Relaxed structures from a DFT study of BuPO3H2 adsorbed on hydroxylated α-Al2O3(0001), with 15.3 bridging OH per nm²

They can include metastable forms and reference structures, such as a clean host or a free molecule. Learned potentials proposed many of the starting structures, and made any amorphous part.

The free adsorbate (C4H11O3P), relaxed in r2SCAN+rVV10:
19
C4H11O3P
C 2.938 0.608 0.287
C 1.811 -0.408 0.165
C 0.448 0.254 0
C -0.683 -0.766 -0.11
P -2.276 -0.002 -0.383
O -2.434 0.866 -1.557
O -3.265 -1.26 -0.36
O -2.548 0.752 1.006
H 2.988 1.245 -0.599
H 2.787 1.257 1.152
H 3.907 0.119 0.402
H 1.794 -1.052 1.05
H 1.996 -1.068 -0.69
H 0.259 0.916 0.85
H 0.452 0.887 -0.893
H -0.517 -1.445 -0.952
H -0.751 -1.382 0.791
H -3.976 -1.142 -1
H -2.93 1.621 0.842

A slab (Al49C4H32O87P), relaxed in r2SCAN+rVV10 with the first 35 atoms held:
173
Lattice="12.5758 0 0 -6.2879 10.891 0 0 0 31" pbc="T T F"
Al 0.001 0 5
Al 8.085 1.556 5
Al 3.594 3.112 5
Al -0.897 4.668 5
Al 7.187 6.224 5
Al 2.696 7.78 5
Al -1.796 9.335 5
O 11.002 0.59 5.137
O 1.299 1.069 5.137
O 3.871 1.453 5.137
O 6.511 2.146 5.137
O 9.383 2.625 5.137
O -0.621 3.009 5.137
O 2.019 3.702 5.137
O 4.892 4.181 5.137
O 7.464 4.565 5.137
O -2.472 5.258 5.137
O 0.401 5.737 5.137
O 2.972 6.121 5.137
O 5.612 6.814 5.137
O -4.091 7.293 5.137
O -1.519 7.677 5.137
O 1.121 8.369 5.137
O 3.994 8.848 5.137
O 6.565 9.233 5.137
O -3.37 9.925 5.137
O -0.498 10.404 5.137
O 2.074 10.789 5.137
Al 5.391 1.038 6.002
Al 0.899 2.594 6.002
Al 8.984 4.149 6.002
Al 4.492 5.705 6.002
Al 0.001 7.261 6.002
Al -4.49 8.817 6.002
Al 3.594 10.373 6.002
Al 2.695 0.52 6.279
Al 10.779 2.075 6.28
Al 6.29 3.632 6.283
Al 1.797 5.187 6.282
Al -2.695 6.741 6.281
Al 5.39 8.297 6.282
Al 0.9 9.854 6.28
O 4.277 0.067 7.278
O 6.79 0.559 7.279
O 9.598 0.931 7.278
O -0.216 1.622 7.276
O 2.299 2.115 7.279
O 5.107 2.489 7.281
O 7.869 3.176 7.282
O 10.382 3.67 7.278
O 0.614 4.045 7.279
O 3.378 4.734 7.281
O 5.891 5.228 7.285
O 8.699 5.597 7.276
O -1.115 6.289 7.28
O 1.399 6.783 7.278
O 4.21 7.156 7.283
O 6.968 7.844 7.28
O -3.094 8.339 7.276
O -0.284 8.713 7.277
O 2.48 9.399 7.282
O 4.991 9.892 7.276
O -4.776 10.267 7.277
Al -1.797 9.335 8.138
Al 6.287 10.889 8.14
Al 8.09 1.554 8.152
Al 3.595 3.115 8.153
Al -0.9 4.667 8.154
Al 7.192 6.222 8.155
Al 2.697 7.776 8.154
Al 5.394 1.039 8.607
Al 0.893 2.6 8.608
Al 8.982 4.149 8.614
Al 4.493 5.709 8.62
Al -0.003 7.26 8.612
Al -4.498 8.81 8.612
Al 3.592 10.368 8.613
O 8.363 0.119 9.465
O 11.187 0.478 9.459
O 1.11 0.964 9.453
O 3.875 1.673 9.467
O 6.697 2.03 9.469
O 9.2 2.517 9.467
O -0.623 3.233 9.463
O 2.205 3.588 9.468
O 4.705 4.073 9.471
O 7.462 4.781 9.469
O -2.294 5.146 9.471
O 0.213 5.631 9.464
O 2.969 6.342 9.467
O 5.797 6.705 9.49
O 8.293 7.173 9.45
O -1.527 7.902 9.454
O 1.303 8.258 9.466
O 3.808 8.742 9.475
O 6.557 9.447 9.466
O -3.185 9.832 9.458
O -0.681 10.3 9.467
Al 2.693 0.535 10.36
Al 10.787 2.072 10.39
Al 6.29 3.619 10.393
Al 1.793 5.183 10.391
Al -2.706 6.746 10.403
Al 5.383 8.291 10.421
Al 0.908 9.855 10.394
Al 12.555 0.013 10.696
Al 8.071 1.574 10.725
Al 3.571 3.131 10.731
Al -0.926 4.697 10.726
Al 7.168 6.225 10.727
Al 2.661 7.798 10.725
Al -1.787 9.335 10.694
O -2.978 8.272 11.521
H -4.524 9.509 11.512
O 6.934 0.446 11.606
H 4.857 0.61 11.635
O 9.611 1.095 11.569
O -0.405 1.525 11.616
O 2.428 1.984 11.576
H 0.339 2.151 11.641
O 5.108 2.635 11.571
O 7.665 3.088 11.632
O -2.042 3.549 11.608
O 0.615 4.212 11.57
O 3.164 4.646 11.635
O 6.038 5.084 11.612
O 8.701 5.788 11.595
O -1.339 6.215 11.619
O 1.538 6.664 11.609
O 4.186 7.324 11.586
O 6.748 7.731 11.611
O -0.266 8.875 11.557
O 2.272 9.324 11.629
O 5.147 9.787 11.606
H 3.024 9.941 11.643
O -4.749 10.457 11.584
O -2.18 10.872 11.637
H 8.415 3.707 11.662
H 3.917 5.261 11.664
H -0.603 6.846 11.67
H 7.298 0.161 12.447
H -1.662 3.284 12.448
H 6.43 4.806 12.444
H 1.926 6.387 12.442
H 9.775 1.354 12.476
H 2.662 1.726 12.469
H 5.275 2.887 12.479
H 0.775 4.473 12.476
H 8.874 6.057 12.499
H 4.339 7.573 12.496
H 7.142 7.965 12.464
H -3.059 8.114 12.471
H -0.128 9.05 12.487
H 5.431 9.622 12.507
H -2.386 10.418 13.091
H -4.964 10.755 13.126
O -4.261 8.255 13.934
O -2.459 10.079 14.058
O -4.919 10.722 14.139
P -3.886 9.586 14.506
C -3.809 9.582 16.291
H -3.058 7.569 16.438
H -1.808 8.797 16.438
H -3.562 10.593 16.624
H -4.818 9.355 16.65
C -2.804 8.561 16.825
C -2.763 8.522 18.348
H -2.007 6.499 18.527
H -0.751 7.735 18.526
H -3.763 8.29 18.729
H -2.514 9.519 18.727
C -1.76 7.505 18.874
H -1.741 7.487 19.965

A slab (Al49C4H32O87P), relaxed in r2SCAN+rVV10 with the first 35 atoms held:
173
Lattice="12.5758 0 0 -6.2879 10.891 0 0 0 31" pbc="T T F"
Al 0.001 0 5
Al 8.085 1.556 5
Al 3.594 3.112 5
Al -0.897 4.668 5
Al 7.187 6.224 5
Al 2.696 7.78 5
Al -1.796 9.335 5
O 11.002 0.59 5.137
O 1.299 1.069 5.137
O 3.871 1.453 5.137
O 6.511 2.146 5.137
O 9.383 2.625 5.137
O -0.621 3.009 5.137
O 2.019 3.702 5.137
O 4.892 4.181 5.137
O 7.464 4.565 5.137
O -2.472 5.258 5.137
O 0.401 5.737 5.137
O 2.972 6.121 5.137
O 5.612 6.814 5.137
O -4.091 7.293 5.137
O -1.519 7.677 5.137
O 1.121 8.369 5.137
O 3.994 8.848 5.137
O 6.565 9.233 5.137
O -3.37 9.925 5.137
O -0.498 10.404 5.137
O 2.074 10.789 5.137
Al 5.391 1.038 6.002
Al 0.899 2.594 6.002
Al 8.984 4.149 6.002
Al 4.492 5.705 6.002
Al 0.001 7.261 6.002
Al -4.49 8.817 6.002
Al 3.594 10.373 6.002
Al 2.696 0.52 6.28
Al 10.779 2.075 6.28
Al 6.289 3.631 6.283
Al 1.798 5.187 6.282
Al -2.694 6.742 6.28
Al 5.39 8.299 6.281
Al 0.899 9.854 6.281
O 4.276 0.066 7.282
O 6.787 0.558 7.281
O 9.595 0.933 7.278
O -0.217 1.623 7.275
O 2.3 2.115 7.279
O 5.105 2.488 7.284
O 7.867 3.177 7.282
O 10.381 3.67 7.276
O 0.616 4.044 7.278
O 3.379 4.734 7.283
O 5.891 5.228 7.284
O 8.698 5.6 7.278
O -1.113 6.288 7.277
O 1.402 6.782 7.278
O 4.211 7.156 7.283
O 6.969 7.845 7.28
O -3.094 8.34 7.277
O -0.281 8.714 7.277
O 2.48 9.4 7.281
O 4.992 9.894 7.276
O -4.775 10.268 7.277
Al -0.001 0.002 8.142
Al -1.794 9.332 8.146
Al 8.085 1.555 8.154
Al 3.594 3.112 8.155
Al -0.898 4.667 8.15
Al 7.191 6.225 8.153
Al 2.697 7.777 8.152
Al 5.387 1.035 8.616
Al 0.895 2.599 8.609
Al 8.981 4.149 8.612
Al 4.494 5.706 8.617
Al 0.002 7.259 8.612
Al -4.492 8.819 8.607
Al 3.587 10.375 8.61
O -1.522 7.897 9.446
O 8.357 0.119 9.467
O 11.181 0.482 9.458
O 1.106 0.967 9.451
O 3.869 1.667 9.48
O 6.692 2.032 9.473
O 9.193 2.518 9.465
O -0.623 3.233 9.46
O 2.207 3.588 9.469
O 4.708 4.073 9.473
O 7.462 4.786 9.47
O -2.289 5.145 9.461
O 0.221 5.629 9.461
O 2.978 6.344 9.471
O 5.798 6.704 9.487
O 8.294 7.183 9.461
O 1.31 8.255 9.467
O 3.81 8.745 9.467
O 6.56 9.452 9.46
O -3.185 9.823 9.465
O -0.689 10.298 9.479
Al 2.678 0.518 10.381
Al 10.775 2.078 10.388
Al 6.29 3.626 10.396
Al 1.8 5.184 10.393
Al -2.69 6.736 10.398
Al 5.388 8.305 10.389
Al 0.903 9.848 10.397
Al 12.543 0.03 10.704
Al 8.059 1.573 10.728
Al 3.575 3.128 10.73
Al -0.918 4.689 10.719
Al 7.179 6.227 10.724
Al 2.68 7.797 10.723
Al -1.809 9.322 10.707
H 7.605 8.381 11.455
O -4.785 10.457 11.545
O 6.93 0.44 11.614
O 9.601 1.099 11.569
O -0.429 1.544 11.619
O 2.442 1.994 11.596
H 0.317 2.167 11.643
O 5.114 2.652 11.58
O 7.662 3.097 11.63
O -2.053 3.558 11.596
O 0.621 4.211 11.57
O 3.173 4.647 11.635
O 6.048 5.119 11.627
O 8.709 5.777 11.589
O -1.321 6.202 11.609
O 1.56 6.666 11.614
O 4.232 7.34 11.587
O 6.835 7.8 11.624
O -2.956 8.224 11.553
O -0.269 8.866 11.552
O 2.279 9.319 11.629
O 5.139 9.788 11.599
H 3.026 9.94 11.646
H 4.826 0.56 11.717
H 8.416 3.711 11.658
H 3.928 5.258 11.668
H -0.587 6.834 11.664
O -2.218 10.834 11.68
H 7.308 0.15 12.448
H -1.691 3.301 12.447
H 6.455 4.826 12.446
H 1.944 6.383 12.447
H 9.771 1.355 12.475
H 2.707 1.768 12.489
H 5.274 2.919 12.485
H 0.765 4.488 12.475
H 8.911 6.056 12.486
H 4.338 7.65 12.487
H -2.768 7.984 12.482
H -0.112 9.003 12.486
H 5.472 9.611 12.482
H -4.711 10.712 12.468
H -2.85 10.442 13.1
H 7.066 8.297 13.177
O 7.179 8.819 14.029
O -3.385 10.404 13.965
O -3.014 7.864 14.204
P -3.902 9.012 14.522
C -4.103 9.35 16.267
H -4.816 10.173 16.37
H -2.334 10.555 16.493
H -4.568 8.463 16.707
H -2.081 8.849 16.81
C -2.783 9.675 16.963
C -2.958 9.93 18.456
H -3.67 10.75 18.6
H 5.096 0.269 18.718
H -3.41 9.048 18.922
H -0.925 9.446 19.032
C -1.643 10.262 19.147
H -1.781 10.435 20.215

A slab (Al49C4H32O87P), relaxed in r2SCAN+rVV10 with the first 35 atoms held:
173
Lattice="12.5758 0 0 -6.2879 10.891 0 0 0 31" pbc="T T F"
Al 0.001 0 5
Al 8.085 1.556 5
Al 3.594 3.112 5
Al -0.897 4.668 5
Al 7.187 6.224 5
Al 2.696 7.78 5
Al -1.796 9.335 5
O 11.002 0.59 5.137
O 1.299 1.069 5.137
O 3.871 1.453 5.137
O 6.511 2.146 5.137
O 9.383 2.625 5.137
O -0.621 3.009 5.137
O 2.019 3.702 5.137
O 4.892 4.181 5.137
O 7.464 4.565 5.137
O -2.472 5.258 5.137
O 0.401 5.737 5.137
O 2.972 6.121 5.137
O 5.612 6.814 5.137
O -4.091 7.293 5.137
O -1.519 7.677 5.137
O 1.121 8.369 5.137
O 3.994 8.848 5.137
O 6.565 9.233 5.137
O -3.37 9.925 5.137
O -0.498 10.404 5.137
O 2.074 10.789 5.137
Al 5.391 1.038 6.002
Al 0.899 2.594 6.002
Al 8.984 4.149 6.002
Al 4.492 5.705 6.002
Al 0.001 7.261 6.002
Al -4.49 8.817 6.002
Al 3.594 10.373 6.002
Al 2.696 0.52 6.28
Al 10.779 2.075 6.28
Al 6.289 3.631 6.283
Al 1.798 5.187 6.281
Al -2.694 6.742 6.28
Al 5.39 8.299 6.281
Al 0.899 9.854 6.281
O 4.276 0.066 7.282
O 6.787 0.558 7.281
O 9.595 0.932 7.278
O -0.217 1.623 7.275
O 2.3 2.115 7.279
O 5.105 2.488 7.284
O 7.866 3.177 7.282
O 10.381 3.67 7.276
O 0.616 4.044 7.278
O 3.379 4.734 7.283
O 5.891 5.228 7.284
O 8.698 5.6 7.278
O -1.113 6.288 7.277
O 1.402 6.782 7.278
O 4.211 7.156 7.282
O 6.969 7.845 7.28
O -3.094 8.339 7.277
O -0.281 8.714 7.277
O 2.48 9.4 7.281
O 4.992 9.894 7.276
O -4.775 10.268 7.277
Al -0.001 0.002 8.142
Al -1.794 9.332 8.146
Al 8.084 1.555 8.154
Al 3.594 3.112 8.155
Al -0.898 4.667 8.15
Al 7.191 6.224 8.152
Al 2.697 7.777 8.152
Al 5.387 1.035 8.616
Al 0.895 2.599 8.609
Al 8.981 4.148 8.612
Al 4.494 5.705 8.617
Al 0.002 7.259 8.612
Al -4.492 8.818 8.606
Al 3.587 10.375 8.61
O -1.522 7.897 9.446
O 8.357 0.119 9.467
O 11.181 0.482 9.458
O 1.106 0.967 9.451
O 3.869 1.666 9.48
O 6.691 2.032 9.473
O 9.192 2.518 9.465
O -0.624 3.233 9.46
O 2.207 3.588 9.469
O 4.708 4.073 9.473
O 7.462 4.786 9.469
O -2.289 5.144 9.461
O 0.221 5.629 9.46
O 2.978 6.344 9.471
O 5.798 6.704 9.486
O 8.294 7.183 9.46
O 1.31 8.255 9.467
O 3.81 8.745 9.467
O 6.56 9.452 9.459
O -3.185 9.823 9.465
O -0.689 10.298 9.479
Al 2.678 0.517 10.382
Al 10.775 2.078 10.388
Al 6.29 3.626 10.396
Al 1.8 5.183 10.393
Al -2.69 6.735 10.397
Al 5.387 8.305 10.389
Al 0.903 9.848 10.397
Al 12.542 0.03 10.704
Al 8.059 1.573 10.728
Al 3.575 3.127 10.731
Al -0.918 4.689 10.718
Al 7.179 6.226 10.723
Al 2.68 7.796 10.723
Al -1.809 9.323 10.707
H 7.605 8.382 11.452
O -4.786 10.456 11.545
O 6.93 0.44 11.615
O 9.601 1.099 11.569
O -0.43 1.544 11.619
O 2.442 1.993 11.596
H 0.317 2.166 11.643
O 5.114 2.652 11.58
O 7.662 3.097 11.63
O -2.053 3.558 11.596
O 0.621 4.211 11.57
O 3.173 4.647 11.635
O 6.048 5.119 11.627
O 8.709 5.777 11.588
O -1.321 6.202 11.608
O 1.56 6.666 11.614
O 4.232 7.339 11.587
O 6.835 7.801 11.622
O -2.956 8.223 11.551
O -0.269 8.865 11.552
O 2.279 9.319 11.629
O 5.138 9.787 11.599
H 3.026 9.94 11.646
H 4.824 0.559 11.719
H 8.416 3.711 11.658
H 3.928 5.258 11.667
H -0.587 6.834 11.663
O -2.22 10.832 11.681
H 7.31 0.15 12.448
H -1.692 3.302 12.447
H 6.455 4.826 12.446
H 1.944 6.383 12.447
H 9.77 1.355 12.475
H 2.709 1.766 12.489
H 5.274 2.919 12.485
H 0.765 4.487 12.475
H 8.911 6.056 12.486
H 4.338 7.649 12.487
H -2.767 7.979 12.478
H -0.109 9.003 12.485
H 5.47 9.611 12.483
H -4.712 10.706 12.47
H -2.862 10.418 13.106
H 7.06 8.285 13.167
O 7.174 8.79 14.031
O -3.401 10.378 13.966
O -3.015 7.839 14.196
P -3.907 8.981 14.524
H -1.457 10.154 15.699
C -4.108 9.281 16.28
H -4.589 10.257 16.402
H -4.817 8.527 16.632
C -1.774 10.268 16.739
H 4.047 0.366 16.805
H -2.361 8.209 16.927
C -2.804 9.197 17.079
H 6.463 0.075 17.404
H -0.07 9.229 17.583
C -0.561 10.202 17.657
H -3.053 9.27 18.143
H -0.849 10.348 18.7

A slab (Al49C4H32O87P), relaxed in r2SCAN+rVV10 with the first 35 atoms held:
173
Lattice="12.5758 0 0 -6.2879 10.891 0 0 0 31" pbc="T T F"
Al 0.001 0 5
Al 8.085 1.556 5
Al 3.594 3.112 5
Al -0.897 4.668 5
Al 7.187 6.224 5
Al 2.696 7.78 5
Al -1.796 9.335 5
O 11.002 0.59 5.137
O 1.299 1.069 5.137
O 3.871 1.453 5.137
O 6.511 2.146 5.137
O 9.383 2.625 5.137
O -0.621 3.009 5.137
O 2.019 3.702 5.137
O 4.892 4.181 5.137
O 7.464 4.565 5.137
O -2.472 5.258 5.137
O 0.401 5.737 5.137
O 2.972 6.121 5.137
O 5.612 6.814 5.137
O -4.091 7.293 5.137
O -1.519 7.677 5.137
O 1.121 8.369 5.137
O 3.994 8.848 5.137
O 6.565 9.233 5.137
O -3.37 9.925 5.137
O -0.498 10.404 5.137
O 2.074 10.789 5.137
Al 5.391 1.038 6.002
Al 0.899 2.594 6.002
Al 8.984 4.149 6.002
Al 4.492 5.705 6.002
Al 0.001 7.261 6.002
Al -4.49 8.817 6.002
Al 3.594 10.373 6.002
Al 2.696 0.519 6.282
Al 10.78 2.074 6.279
Al 6.289 3.631 6.281
Al 1.798 5.188 6.281
Al -2.694 6.744 6.281
Al 5.39 8.298 6.28
Al 0.898 9.854 6.283
O 4.277 0.066 7.284
O 6.789 0.561 7.284
O 9.598 0.933 7.278
O -0.214 1.62 7.278
O 2.3 2.115 7.279
O 5.109 2.489 7.283
O 7.869 3.175 7.279
O 10.381 3.671 7.277
O 0.617 4.046 7.276
O 3.377 4.732 7.281
O 5.889 5.226 7.274
O 8.699 5.598 7.277
O -1.114 6.289 7.282
O 1.397 6.782 7.281
O 4.204 7.156 7.278
O 6.969 7.845 7.274
O -3.089 8.338 7.279
O -0.286 8.711 7.285
O 2.477 9.401 7.282
O 4.991 9.894 7.277
O -4.773 10.268 7.278
Al -0.896 4.666 8.141
Al 7.184 6.224 8.144
Al 8.089 1.556 8.151
Al 3.597 3.11 8.153
Al 2.694 7.778 8.154
Al -1.797 9.335 8.159
Al -6.286 10.888 8.15
Al 5.392 1.037 8.617
Al 0.903 2.59 8.609
Al 8.981 4.153 8.607
Al 4.485 5.707 8.61
Al -0.005 7.263 8.618
Al -4.493 8.818 8.611
Al 3.591 10.371 8.611
O -0.62 3.229 9.447
O 8.293 7.185 9.449
O 8.361 0.122 9.466
O 11.187 0.476 9.463
O 1.118 0.962 9.464
O 3.875 1.676 9.471
O 6.697 2.038 9.486
O 9.197 2.52 9.462
O 2.207 3.588 9.468
O 4.705 4.078 9.469
O 7.453 4.777 9.456
O -2.285 5.151 9.47
O 0.213 5.632 9.475
O 2.967 6.343 9.465
O 5.792 6.702 9.455
O -1.522 7.888 9.486
O 1.302 8.257 9.473
O 3.804 8.742 9.465
O 6.563 9.457 9.458
O -3.182 9.811 9.469
O -0.682 10.297 9.475
Al 2.7 0.514 10.392
Al 10.788 2.066 10.384
Al 6.279 3.637 10.395
Al 1.805 5.183 10.395
Al -2.719 6.736 10.405
Al 5.389 8.298 10.384
Al 0.901 9.854 10.396
Al 12.557 0.017 10.721
Al 8.077 1.573 10.72
Al 3.575 3.128 10.724
Al -0.903 4.667 10.694
Al 7.157 6.248 10.705
Al 2.671 7.799 10.729
Al -1.815 9.346 10.736
H 8.435 3.787 11.478
O 8.692 5.781 11.543
O 6.951 0.459 11.625
O 9.611 1.104 11.572
O -0.42 1.538 11.619
O 2.453 1.997 11.613
O 5.123 2.669 11.588
O 7.725 3.132 11.639
O -2.04 3.553 11.562
O 0.627 4.202 11.557
O 3.176 4.652 11.629
O 6.044 5.116 11.607
H 3.926 5.27 11.648
O 1.543 6.664 11.614
O 4.213 7.32 11.563
O 6.754 7.767 11.608
O -2.956 8.219 11.593
H 7.508 8.379 11.643
O -0.272 8.88 11.581
O 2.274 9.324 11.629
O 5.136 9.78 11.602
O -4.767 10.434 11.568
O -2.218 10.871 11.635
H 4.824 0.592 11.668
H 0.328 2.157 11.65
O -1.315 6.169 11.684
H -0.564 6.793 11.711
H 3.033 9.932 11.653
H 7.353 0.16 12.445
H 2.84 1.714 12.445
H -1.737 3.301 12.438
H 1.925 6.38 12.448
H 5.514 9.497 12.438
H 9.799 1.347 12.48
H 5.243 2.989 12.482
H 0.781 4.394 12.482
H 6.413 4.942 12.478
H 8.657 5.964 12.502
H 4.404 7.544 12.473
H -2.749 7.976 12.497
H -0.114 9.137 12.489
H -4.609 10.685 12.477
H -1.643 5.503 13.132
H 8.43 3.205 13.227
O 9.005 3.222 14.039
O -1.711 4.995 14.008
O 8.41 5.715 14.204
P 9.415 4.675 14.543
C 9.681 4.414 16.293
H 10.447 3.641 16.405
H 7.998 3.11 16.614
H -2.474 5.343 16.687
H 7.645 4.808 16.869
C 8.401 4.035 17.036
C 8.629 3.855 18.533
H 9.396 3.09 18.691
H 6.951 2.529 18.886
H 9.033 4.784 18.95
H 6.584 4.233 19.147
C 7.355 3.469 19.27
H 7.532 3.343 20.34

A slab (Al49C4H32O87P), relaxed in r2SCAN+rVV10 with the first 35 atoms held:
173
Lattice="12.5758 0 0 -6.2879 10.891 0 0 0 31" pbc="T T F"
Al 0.001 0 5
Al 8.085 1.556 5
Al 3.594 3.112 5
Al -0.897 4.668 5
Al 7.187 6.224 5
Al 2.696 7.78 5
Al -1.796 9.335 5
O 11.002 0.59 5.137
O 1.299 1.069 5.137
O 3.871 1.453 5.137
O 6.511 2.146 5.137
O 9.383 2.625 5.137
O -0.621 3.009 5.137
O 2.019 3.702 5.137
O 4.892 4.181 5.137
O 7.464 4.565 5.137
O -2.472 5.258 5.137
O 0.401 5.737 5.137
O 2.972 6.121 5.137
O 5.612 6.814 5.137
O -4.091 7.293 5.137
O -1.519 7.677 5.137
O 1.121 8.369 5.137
O 3.994 8.848 5.137
O 6.565 9.233 5.137
O -3.37 9.925 5.137
O -0.498 10.404 5.137
O 2.074 10.789 5.137
Al 5.391 1.038 6.002
Al 0.899 2.594 6.002
Al 8.984 4.149 6.002
Al 4.492 5.705 6.002
Al 0.001 7.261 6.002
Al -4.49 8.817 6.002
Al 3.594 10.373 6.002
Al 2.697 0.518 6.281
Al 10.78 2.075 6.28
Al 6.289 3.631 6.281
Al 1.798 5.188 6.281
Al -2.695 6.744 6.282
Al 5.391 8.298 6.28
Al 0.898 9.854 6.281
O 4.278 0.066 7.279
O 6.79 0.559 7.279
O 9.598 0.935 7.28
O -0.217 1.622 7.282
O 2.298 2.115 7.278
O 5.108 2.489 7.279
O 7.87 3.177 7.282
O 10.383 3.671 7.28
O 0.614 4.044 7.28
O 3.377 4.733 7.28
O 5.891 5.226 7.277
O 8.701 5.598 7.28
O -1.116 6.288 7.283
O 1.398 6.783 7.279
O 4.207 7.156 7.277
O 6.969 7.845 7.277
O -3.092 8.338 7.276
O -0.284 8.712 7.281
O 2.478 9.401 7.282
O 4.991 9.895 7.277
O -4.775 10.269 7.276
Al -0.898 4.668 8.148
Al -6.284 10.888 8.148
Al 8.084 1.555 8.151
Al 3.597 3.11 8.15
Al 7.187 6.224 8.151
Al 2.696 7.777 8.151
Al -1.797 9.335 8.156
Al 5.388 1.036 8.613
Al 0.9 2.593 8.609
Al 8.978 4.156 8.613
Al 4.491 5.705 8.609
Al -0.006 7.266 8.614
Al -4.491 8.815 8.612
Al 3.59 10.371 8.61
O 8.365 0.126 9.467
O 11.184 0.478 9.467
O 1.111 0.964 9.465
O 3.869 1.676 9.463
O 6.697 2.034 9.468
O 9.201 2.53 9.471
O -0.623 3.234 9.467
O 2.205 3.59 9.466
O 4.704 4.074 9.464
O 7.46 4.784 9.466
O -2.292 5.138 9.488
O 0.22 5.633 9.464
O 2.973 6.346 9.462
O 5.794 6.699 9.462
O 8.293 7.179 9.453
O -1.524 7.897 9.468
O 1.304 8.257 9.474
O 3.808 8.744 9.464
O 6.562 9.457 9.458
O -3.184 9.819 9.455
O -0.683 10.3 9.47
Al 2.698 0.512 10.384
Al 10.78 2.071 10.362
Al 6.284 3.628 10.388
Al 1.81 5.19 10.382
Al -2.71 6.743 10.409
Al 5.394 8.294 10.383
Al 0.899 9.857 10.392
Al 12.554 0.014 10.721
Al 8.066 1.583 10.725
Al 3.571 3.128 10.722
Al -0.899 4.697 10.713
Al 7.165 6.237 10.72
Al 2.677 7.804 10.724
Al -1.824 9.344 10.732
O 6.948 0.446 11.614
O 9.615 1.132 11.575
O -0.407 1.553 11.616
O 2.44 1.999 11.605
H 0.378 2.13 11.614
O 5.11 2.648 11.566
O 7.653 3.1 11.631
O 0.642 4.218 11.56
O 3.181 4.654 11.626
O 6.029 5.111 11.604
H 3.946 5.255 11.643
O 8.691 5.78 11.606
O -1.315 6.21 11.618
O 1.567 6.666 11.627
H -0.598 6.867 11.625
O 4.218 7.325 11.565
O 6.761 7.766 11.612
O -2.97 8.229 11.564
H 7.522 8.371 11.633
O -0.274 8.879 11.573
O 2.281 9.328 11.626
O 5.14 9.781 11.608
O -4.769 10.437 11.56
O -2.22 10.873 11.631
H 4.819 0.599 11.651
O -1.967 3.564 11.704
H 8.37 3.753 11.673
H 3.039 9.937 11.652
H -1.39 3.092 12.322
H 7.347 0.163 12.441
H 2.82 1.711 12.438
H 6.417 4.85 12.443
H 2.013 6.351 12.418
H 5.533 9.494 12.436
H 9.748 1.44 12.472
H 5.286 2.902 12.471
H 0.819 4.448 12.471
H 8.773 6.188 12.484
H 4.4 7.572 12.471
H -2.873 7.99 12.498
H -0.147 9.167 12.477
H -4.584 10.639 12.476
H -2.297 4.542 13.152
H -0.143 6.554 13.689
H 1.324 8.54 13.84
O -3.222 7.016 14.048
O -2.223 4.648 14.136
H -1.147 8.777 14.362
H 0.302 10.806 14.417
P -2.221 6.123 14.683
C -0.541 6.74 14.69
C 0.957 8.78 14.844
H 2.016 10.68 14.843
C -0.456 8.231 15.017
C 1.021 10.287 15.06
H 0.035 6.14 15.401
H 1.631 8.276 15.545
H -0.808 8.413 16.038
H 0.772 10.555 16.089
O -2.493 5.916 16.243
H 9.138 5.904 16.436
